Relaxed structures from a DFT study of Mg on Ga's site at the As core of the 30° Shockley partial in GaAs (F-43m)

They can include metastable forms and reference structures, such as a clean host or a free molecule. Learned potentials proposed many of the starting structures, and made any amorphous part.

The defect in the dipole's cell (As288Ga287Mg, charge -2, net moment 1 μB), relaxed in r2SCAN:
576
Lattice="21.4436 -19.6645 0.9696 20.3312 19.6645 -0.8532 0 0 16.0337" pbc="T T T"
As 12.492 9.404 -0.361
Ga 28.726 10.231 -0.283
As 17.196 6.132 -0.187
As 24.152 6.124 -0.152
Ga 19.514 6.94 -0.153
Ga 26.458 6.941 -0.204
As 19.487 9.392 -0.163
As 26.429 9.39 -0.207
Ga 14.825 10.213 -0.233
Ga 21.803 10.205 -0.156
As 14.852 12.675 -0.205
Ga 24.217 3.673 -0.099
As 21.802 12.655 -0.119
Ga 17.184 13.486 -0.129
Ga 24.112 13.472 -0.145
As 24.127 15.914 -0.071
As 17.245 15.942 -0.043
Ga 19.577 16.776 -0.013
As 13.005 -0.46 0.07
Ga 26.857 -2.856 0.236
Ga 12.988 -2.92 0.259
As 29.293 -6.932 0.401
As 10.766 -3.918 0.445
As 31.64 -3.582 0.394
Ga 10.738 -6.317 0.452
Ga 31.621 -6.064 0.494
As 8.395 -7.004 0.601
Ga 6.09 -2.917 0.696
Ga 33.997 -2.805 0.862
As 6.142 -0.498 0.866
Ga 3.936 0.401 0.961
As 41.198 -0.426 1.113
Ga 38.92 0.411 1.169
As 4.251 2.86 1.23
As 34.158 -0.364 1.282
Ga 6.628 3.675 1.35
As 6.642 6.145 1.385
Ga 34.49 3.747 1.509
As 34.53 6.187 1.539
As 9.632 -0.621 1.647
Ga 8.987 6.935 1.56
Ga 11.328 10.259 1.616
As 11.427 2.797 1.693
As 32.189 2.996 1.677
As 13.691 6.131 1.72
Ga 29.91 6.999 1.673
As 29.895 9.435 1.695
Ga 13.731 3.668 1.791
As 27.623 6.136 1.792
Ga 16.015 6.945 1.802
As 16.001 9.403 1.784
As 22.966 9.393 1.844
Ga 18.325 10.214 1.839
Ga 25.277 10.214 1.807
As 25.274 12.662 1.839
As 18.436 2.858 1.905
As 25.381 2.858 1.91
Ga 20.744 3.674 1.917
Ga 27.678 3.682 1.851
As 20.682 6.126 1.86
Ga 22.994 6.942 1.853
As 18.339 12.67 1.877
Ga 20.66 13.489 1.897
As 23.219 -0.418 2.047
As 30.039 -0.406 1.954
Ga 11.795 0.355 1.999
Ga 25.517 0.405 2.008
As 20.709 15.943 1.981
Ga 23.028 16.78 1.965
As 16.299 -0.416 2.084
Ga 18.586 0.408 2.054
As 18.729 -16.789 2.215
Ga 21.046 -15.962 2.188
As 21.044 -3.686 2.187
Ga 16.41 -2.869 2.2
Ga 23.354 -2.869 2.19
As 21.11 -13.504 2.259
Ga 16.502 -12.67 2.314
Ga 23.435 -12.69 2.275
As 16.505 -10.221 2.334
As 23.453 -10.23 2.295
Ga 18.814 -9.406 2.292
Ga 25.777 -9.412 2.341
As 18.792 -6.954 2.271
As 25.767 -6.954 2.309
Ga 14.16 -6.158 2.336
Ga 21.102 -6.139 2.256
As 14.122 -3.708 2.281
As 28.049 -3.676 2.284
Ga 30.37 -2.819 2.32
Ga 28.092 -6.133 2.379
Ga 9.575 -2.978 2.356
Ga 32.166 0.656 2.378
As 30.45 -10.251 2.483
Ga 11.884 -9.447 2.459
As 11.871 -7.013 2.477
As 32.792 -6.928 2.534
Ga 7.245 -6.159 2.622
As 7.252 -3.721 2.676
Ga 35.134 -6.147 2.758
As 35.188 -3.69 2.845
Mg 7.537 0.406 2.829
Ga 37.545 -2.889 2.942
As 2.826 -0.422 2.982
Ga 0.551 0.413 3.038
As 37.78 -0.436 3.156
Ga 35.502 0.366 3.25
As 7.84 2.901 3.362
As 35.616 2.855 3.464
Ga 10.171 3.642 3.612
As 10.19 6.118 3.593
Ga 33.382 6.993 3.563
As 12.504 9.428 3.648
Ga 31.084 3.85 3.691
As 31.052 6.264 3.681
Ga 12.506 6.957 3.698
Ga 28.739 10.237 3.718
As 14.93 2.857 3.838
As 28.841 2.864 3.842
As 17.191 6.128 3.824
Ga 26.465 6.954 3.801
As 19.491 9.395 3.845
As 26.435 9.403 3.8
Ga 14.833 10.232 3.776
As 14.851 12.693 3.807
As 21.916 2.855 3.932
Ga 17.248 3.672 3.888
Ga 24.217 3.674 3.908
As 24.16 6.127 3.855
Ga 19.51 6.94 3.857
Ga 21.808 10.213 3.852
As 21.817 12.666 3.888
Ga 17.183 13.494 3.885
Ga 24.131 13.49 3.86
As 24.174 15.939 3.936
Ga 22.056 0.404 4.04
Ga 28.911 0.384 3.979
As 17.236 15.948 3.979
Ga 19.567 16.779 4.002
As 12.785 -0.438 4.113
As 19.763 -0.416 4.06
As 26.626 -0.42 4.056
Ga 15.08 0.408 4.053
As 22.19 -16.787 4.183
Ga 17.58 -15.965 4.236
Ga 24.533 -15.973 4.202
As 17.575 -3.688 4.208
As 24.53 -3.69 4.219
Ga 19.874 -2.868 4.179
As 17.643 -13.506 4.302
As 24.593 -13.508 4.279
Ga 19.956 -12.686 4.27
Ga 26.927 -12.688 4.35
As 19.969 -10.228 4.294
Ga 15.351 -9.408 4.348
Ga 22.286 -9.413 4.294
As 15.327 -6.961 4.333
As 22.267 -6.957 4.271
Ga 17.629 -6.139 4.274
Ga 24.586 -6.143 4.297
Ga 12.938 -2.886 4.27
Ga 26.847 -2.864 4.253
As 13.051 -10.238 4.438
As 26.952 -10.222 4.359
As 29.298 -6.93 4.409
As 10.643 -3.682 4.446
As 31.657 -3.58 4.399
Ga 29.287 -9.406 4.463
Ga 10.683 -6.141 4.462
Ga 31.628 -6.064 4.501
As 8.39 -6.986 4.603
Ga 6.149 -2.864 4.757
Ga 34.038 -2.844 4.856
As 6.304 -0.43 4.914
Ga 32.251 0.651 4.861
Ga 4.045 0.402 4.989
As 41.153 -0.422 5.14
Ga 38.868 0.413 5.209
As 4.261 2.872 5.226
As 34.372 -0.431 5.279
Ga 6.621 3.71 5.304
As 6.643 6.168 5.403
Ga 34.511 3.752 5.486
As 34.538 6.192 5.544
As 32.228 2.976 5.639
Ga 8.993 6.935 5.564
Ga 11.329 10.262 5.626
As 11.395 2.816 5.689
As 13.685 6.125 5.73
Ga 29.905 7.013 5.71
As 29.892 9.448 5.714
Ga 13.718 3.658 5.808
Ga 27.67 3.688 5.828
As 27.619 6.143 5.799
Ga 16.01 6.941 5.812
As 16.001 9.401 5.79
Ga 18.326 10.212 5.847
Ga 25.273 10.208 5.816
As 30.239 -0.349 5.948
As 18.434 2.858 5.912
As 25.375 2.858 5.918
Ga 20.743 3.672 5.925
As 20.681 6.125 5.868
Ga 22.993 6.939 5.859
As 22.963 9.39 5.852
As 18.345 12.667 5.882
As 25.266 12.653 5.852
Ga 20.666 13.49 5.902
Ga 18.58 0.407 6.037
Ga 25.48 0.405 6.045
As 20.718 15.944 5.983
Ga 23.038 16.785 5.961
As 16.291 -0.417 6.053
As 23.192 -0.421 6.071
Ga 11.573 0.382 6.101
As 18.718 -16.788 6.226
Ga 21.04 -15.962 6.196
As 21.039 -3.687 6.199
Ga 16.397 -2.868 6.197
Ga 23.348 -2.871 6.202
As 21.108 -13.503 6.267
Ga 16.508 -12.666 6.319
Ga 23.433 -12.685 6.28
As 16.507 -10.217 6.344
As 23.455 -10.225 6.302
Ga 18.815 -9.405 6.302
As 18.789 -6.953 6.282
As 25.776 -6.946 6.317
Ga 14.155 -6.149 6.335
Ga 21.099 -6.14 6.267
As 14.107 -3.7 6.271
As 28.073 -3.657 6.288
Ga 30.399 -2.782 6.319
Ga 11.877 -9.428 6.441
Ga 25.781 -9.407 6.351
As 11.86 -6.989 6.433
Ga 28.104 -6.119 6.386
As 30.453 -10.25 6.495
As 32.79 -6.926 6.547
Ga 9.528 -2.952 6.543
Ga 7.239 -6.193 6.638
As 7.24 -3.764 6.716
Ga 35.13 -6.144 6.778
As 35.173 -3.685 6.881
Ga 37.526 -2.877 6.962
As 9.552 -0.588 7.024
As 2.834 -0.415 6.959
Ga 0.563 0.419 7.024
Ga 7.351 0.389 6.964
As 37.701 -0.417 7.207
Ga 35.408 0.444 7.336
As 7.755 2.83 7.322
As 35.6 2.901 7.482
Ga 10.142 3.576 7.627
As 10.156 6.071 7.605
Ga 33.375 6.995 7.565
Ga 31.085 3.731 7.675
As 31.072 6.181 7.676
Ga 12.483 6.929 7.705
As 12.493 9.407 7.656
Ga 28.728 10.236 7.731
As 14.938 2.848 7.845
As 28.813 2.887 7.839
As 17.194 6.131 7.832
Ga 26.459 6.943 7.812
As 26.43 9.392 7.809
Ga 14.827 10.215 7.783
As 14.854 12.677 7.813
Ga 28.997 0.443 7.911
As 21.912 2.853 7.942
Ga 17.247 3.676 7.895
Ga 24.216 3.673 7.918
As 24.152 6.125 7.865
Ga 19.512 6.942 7.865
As 19.491 9.396 7.854
Ga 21.808 10.213 7.861
As 21.813 12.667 7.898
Ga 17.186 13.488 7.888
Ga 24.126 13.491 7.87
As 24.157 15.943 7.947
As 26.698 -0.408 8.031
As 17.248 15.943 7.975
Ga 19.58 16.776 8.004
As 12.884 -0.432 8.089
As 19.724 -0.416 8.072
Ga 15.147 0.396 8.053
Ga 22.022 0.4 8.057
As 22.195 -16.783 8.186
Ga 24.535 -15.961 8.195
As 17.557 -3.684 8.215
As 24.54 -3.684 8.224
Ga 19.859 -2.868 8.187
Ga 17.581 -15.96 8.251
As 17.643 -13.502 8.311
As 24.593 -13.5 8.285
Ga 19.957 -12.685 8.279
As 19.973 -10.228 8.301
Ga 22.29 -9.412 8.303
As 15.312 -6.957 8.339
As 22.274 -6.956 8.277
Ga 17.617 -6.137 8.282
Ga 24.593 -6.139 8.304
Ga 12.946 -2.886 8.278
Ga 26.859 -2.856 8.253
Ga 26.925 -12.68 8.362
As 13.032 -10.223 8.439
As 26.95 -10.217 8.373
Ga 15.34 -9.407 8.355
As 29.294 -6.931 8.421
As 31.64 -3.582 8.412
Ga 29.286 -9.406 8.472
Ga 10.727 -6.248 8.479
Ga 31.622 -6.064 8.513
As 10.712 -3.842 8.474
As 8.399 -7 8.616
Ga 6.131 -2.873 8.749
Ga 33.997 -2.805 8.879
As 6.203 -0.412 8.963
Ga 3.948 0.418 9.001
As 41.198 -0.425 9.136
Ga 38.919 0.412 9.189
As 4.226 2.875 9.238
As 34.156 -0.363 9.297
Ga 6.593 3.669 9.314
As 6.639 6.137 9.405
Ga 34.49 3.747 9.523
As 34.53 6.187 9.55
Ga 8.985 6.922 9.574
Ga 11.326 10.253 9.634
As 11.411 2.794 9.7
As 32.189 2.997 9.692
As 13.683 6.123 9.736
Ga 29.911 6.997 9.687
As 29.896 9.433 9.708
Ga 13.722 3.659 9.808
As 27.623 6.136 9.807
Ga 16.009 6.94 9.82
As 15.998 9.4 9.801
Ga 25.272 10.206 9.823
As 18.429 2.856 9.921
As 25.381 2.857 9.925
Ga 20.739 3.67 9.933
Ga 27.678 3.681 9.866
As 20.679 6.123 9.877
Ga 22.99 6.938 9.87
As 22.962 9.389 9.861
Ga 18.324 10.213 9.856
As 18.34 12.669 9.893
As 25.266 12.653 9.857
Ga 20.662 13.49 9.913
As 9.503 -0.609 9.954
As 30.038 -0.406 9.97
Ga 25.518 0.405 10.022
As 20.712 15.944 9.999
Ga 23.034 16.778 9.979
As 16.267 -0.417 10.101
As 23.22 -0.419 10.058
Ga 11.689 0.361 10.077
Ga 18.562 0.405 10.069
As 18.729 -16.788 10.232
Ga 21.046 -15.96 10.203
As 21.043 -3.687 10.199
Ga 16.394 -2.868 10.217
Ga 23.353 -2.87 10.205
As 21.109 -13.503 10.276
Ga 16.502 -12.67 10.328
Ga 23.433 -12.688 10.29
As 16.505 -10.221 10.346
As 23.452 -10.229 10.313
Ga 18.814 -9.407 10.306
As 18.791 -6.954 10.283
As 25.766 -6.952 10.328
Ga 21.102 -6.14 10.271
As 14.103 -3.697 10.29
As 28.05 -3.676 10.301
Ga 30.37 -2.819 10.338
Ga 25.776 -9.41 10.363
Ga 14.153 -6.148 10.352
Ga 28.092 -6.133 10.397
Ga 32.165 0.657 10.394
As 30.449 -10.26 10.503
Ga 11.88 -9.436 10.471
As 11.863 -6.998 10.489
Ga 9.546 -2.963 10.462
As 32.79 -6.933 10.553
Ga 7.239 -6.195 10.637
As 7.252 -3.762 10.702
Ga 35.132 -6.15 10.775
As 35.185 -3.692 10.862
Ga 7.52 0.391 10.93
Ga 37.541 -2.891 10.958
As 2.828 -0.422 11.004
Ga 0.547 0.416 11.061
As 37.773 -0.437 11.171
Ga 35.496 0.366 11.265
As 7.781 2.832 11.329
As 35.615 2.855 11.479
Ga 10.158 3.575 11.629
As 10.161 6.068 11.615
Ga 33.382 6.989 11.573
Ga 31.083 3.85 11.707
As 31.052 6.263 11.697
Ga 12.486 6.925 11.715
As 12.492 9.404 11.666
Ga 28.741 10.219 11.734
As 17.187 6.123 11.84
Ga 26.465 6.949 11.817
As 26.434 9.397 11.815
Ga 14.823 10.218 11.793
As 14.844 12.682 11.823
As 14.924 2.846 11.853
As 21.916 2.854 11.946
As 28.84 2.863 11.858
Ga 17.244 3.667 11.905
Ga 24.217 3.672 11.924
As 24.159 6.124 11.871
Ga 19.507 6.937 11.874
As 19.488 9.392 11.861
Ga 21.806 10.211 11.87
As 21.815 12.665 11.905
Ga 17.177 13.488 11.9
Ga 24.131 13.488 11.879
Ga 22.059 0.403 12.05
Ga 28.91 0.383 11.995
As 17.23 15.943 11.993
As 24.174 15.942 11.957
Ga 19.56 16.775 12.016
As 19.768 -0.418 12.062
As 26.625 -0.419 12.071
Ga 15.066 0.396 12.088
As 22.186 -16.785 12.201
Ga 24.524 -15.964 12.219
As 17.576 -3.692 12.217
As 24.529 -3.689 12.235
Ga 19.875 -2.87 12.192
As 12.76 -0.444 12.169
Ga 17.579 -15.965 12.253
As 17.642 -13.506 12.317
As 24.589 -13.504 12.298
Ga 19.954 -12.686 12.287
As 19.968 -10.228 12.309
Ga 22.285 -9.414 12.312
As 15.329 -6.964 12.341
As 22.267 -6.958 12.287
Ga 17.631 -6.142 12.287
Ga 24.585 -6.142 12.315
Ga 12.94 -2.891 12.298
Ga 26.846 -2.863 12.269
Ga 26.925 -12.696 12.369
As 13.053 -10.244 12.444
As 26.951 -10.228 12.379
Ga 15.352 -9.411 12.36
As 29.297 -6.934 12.427
As 31.655 -3.582 12.417
Ga 29.286 -9.411 12.481
Ga 10.689 -6.167 12.497
Ga 31.626 -6.067 12.518
As 10.654 -3.712 12.502
As 8.394 -7.008 12.617
Ga 6.165 -2.907 12.749
Ga 34.035 -2.845 12.873
As 6.341 -0.446 12.902
Ga 32.249 0.652 12.877
Ga 4.045 0.404 12.998
As 41.138 -0.425 13.151
Ga 38.856 0.414 13.223
As 4.246 2.866 13.245
As 34.369 -0.431 13.296
Ga 6.605 3.664 13.333
As 6.645 6.133 13.411
Ga 34.511 3.752 13.502
As 34.537 6.191 13.558
Ga 8.988 6.92 13.584
Ga 11.325 10.253 13.643
As 11.383 2.776 13.726
As 32.226 2.976 13.656
As 13.674 6.108 13.749
Ga 29.904 7.007 13.729
As 29.893 9.44 13.733
Ga 13.715 3.639 13.824
Ga 27.669 3.686 13.845
As 27.618 6.139 13.816
Ga 16.003 6.931 13.828
As 15.995 9.392 13.807
Ga 25.271 10.199 13.832
As 18.439 2.856 13.926
As 25.374 2.857 13.935
Ga 20.747 3.671 13.94
As 20.682 6.123 13.883
Ga 22.993 6.936 13.874
As 22.961 9.386 13.869
Ga 18.321 10.206 13.863
As 25.26 12.643 13.869
As 18.339 12.662 13.898
Ga 20.66 13.485 13.918
As 30.237 -0.349 13.964
Ga 18.609 0.406 14.045
As 20.708 15.939 13.996
Ga 23.025 16.777 13.979
As 16.33 -0.425 14.054
As 23.193 -0.421 14.085
Ga 25.481 0.404 14.061
As 18.716 -16.787 14.244
Ga 21.039 -15.96 14.217
As 21.04 -3.688 14.213
Ga 16.415 -2.877 14.213
Ga 23.348 -2.871 14.218
Ga 11.633 0.357 14.223
As 21.105 -13.503 14.285
Ga 16.507 -12.667 14.336
Ga 23.43 -12.686 14.302
As 23.453 -10.226 14.321
Ga 18.815 -9.406 14.318
As 18.79 -6.954 14.297
As 25.774 -6.947 14.333
Ga 21.1 -6.14 14.283
As 14.129 -3.718 14.281
As 28.072 -3.657 14.305
Ga 30.397 -2.782 14.335
As 16.507 -10.218 14.359
Ga 25.779 -9.407 14.368
As 11.879 -7.028 14.445
Ga 14.168 -6.166 14.35
Ga 28.102 -6.119 14.401
As 30.449 -10.262 14.511
Ga 11.885 -9.459 14.455
As 32.787 -6.933 14.563
Ga 7.238 -6.224 14.645
Ga 9.54 -3.037 14.603
As 7.235 -3.798 14.724
Ga 35.127 -6.148 14.794
As 35.171 -3.688 14.897
Ga 37.523 -2.878 14.978
As 2.817 -0.422 14.958
Ga 0.55 0.419 15.025
Ga 7.33 0.382 15.003
As 9.537 -0.644 15.188
As 37.696 -0.418 15.223
Ga 35.405 0.445 15.353
As 7.759 2.819 15.358
As 35.598 2.902 15.5
As 10.154 6.067 15.627
Ga 33.377 6.987 15.584
Ga 10.151 3.573 15.662
Ga 31.084 3.729 15.694
As 31.072 6.18 15.696
Ga 12.482 6.926 15.725
Ga 28.995 0.442 15.929
As 14.95 2.853 15.861
As 28.812 2.886 15.857
Ga 17.258 3.68 15.91
As 26.696 -0.408 16.048
As 21.914 2.853 15.959
As 19.738 -0.416 16.087
Ga 15.236 0.412 16.053
Ga 22.032 0.401 16.074
As 22.196 -16.786 16.205
Ga 24.54 -15.971 16.234
As 17.568 -3.689 16.233
As 24.539 -3.683 16.241
Ga 19.868 -2.868 16.204
Ga 17.58 -15.959 16.269
As 17.641 -13.501 16.329
As 24.593 -13.508 16.302
Ga 19.955 -12.685 16.298
As 19.971 -10.227 16.319
Ga 22.289 -9.412 16.321
As 22.272 -6.955 16.295
Ga 17.623 -6.141 16.3
Ga 24.591 -6.138 16.32
Ga 26.927 -12.693 16.375
As 26.951 -10.226 16.383
Ga 15.343 -9.415 16.373
As 15.32 -6.965 16.358
As 13.037 -10.234 16.46
Ga 29.284 -9.407 16.486
